Relaxed structures: HfNI on antimonene

In the stack, the two sheets are strained by up to about 3% to share a cell.

The stack (Hf18I18N18Sb14), relaxed in r2SCAN+rVV10:
68
Lattice="10.9173 0 0 5.4587 9.4547 0 0 0 26.4338" pbc="T T F"
Sb 0.001 0 7.014
Sb 3.898 1.348 7.011
Sb 7.801 2.704 7.009
Sb 11.697 4.055 7.007
Sb 4.674 5.403 7.01
Sb 8.581 6.754 7.01
Sb 12.479 8.099 7.008
Sb 6.244 0.896 8.613
Sb 10.142 2.257 8.623
Sb 3.114 3.598 8.622
Sb 7.014 4.957 8.617
Sb 10.919 6.303 8.629
Sb 14.816 7.654 8.627
Sb 7.799 9.001 8.628
I 2.129 1.225 12.482
I 5.763 1.224 12.503
I 9.404 1.214 12.489
I 3.955 4.378 12.491
I 7.594 4.366 12.499
I 11.229 4.369 12.478
I 5.772 7.523 12.48
I 9.406 7.524 12.48
I 13.043 7.525 12.48
Hf 3.949 2.271 14.695
Hf 7.588 2.271 14.696
Hf 11.227 2.271 14.692
Hf 5.768 5.423 14.694
Hf 9.407 5.422 14.693
Hf 13.047 5.423 14.693
Hf 7.588 8.574 14.692
Hf 11.226 8.574 14.694
Hf 14.866 8.574 14.692
N 0.31 0.17 15.102
N 3.947 0.169 15.104
N 7.588 0.169 15.104
N 2.129 3.322 15.103
N 5.768 3.323 15.106
N 9.41 3.321 15.104
N 3.948 6.475 15.103
N 7.588 6.474 15.103
N 11.226 6.472 15.102
N 3.949 2.271 16.845
N 7.589 2.271 16.845
N 11.228 2.271 16.845
N 5.768 5.423 16.845
N 9.408 5.423 16.844
N 13.047 5.423 16.844
N 7.588 8.574 16.844
N 11.227 8.574 16.845
N 14.867 8.575 16.845
Hf 0.311 0.17 17.255
Hf 3.949 0.17 17.255
Hf 7.589 0.17 17.255
Hf 2.13 3.322 17.255
Hf 5.769 3.322 17.255
Hf 9.409 3.321 17.255
Hf 3.949 6.474 17.255
Hf 7.588 6.474 17.255
Hf 11.228 6.473 17.255
I 2.13 1.22 19.46
I 5.769 1.22 19.46
I 9.408 1.221 19.46
I 3.949 4.372 19.46
I 7.588 4.372 19.46
I 11.228 4.372 19.46
I 5.769 7.524 19.46
I 9.408 7.524 19.46
I 13.047 7.524 19.46
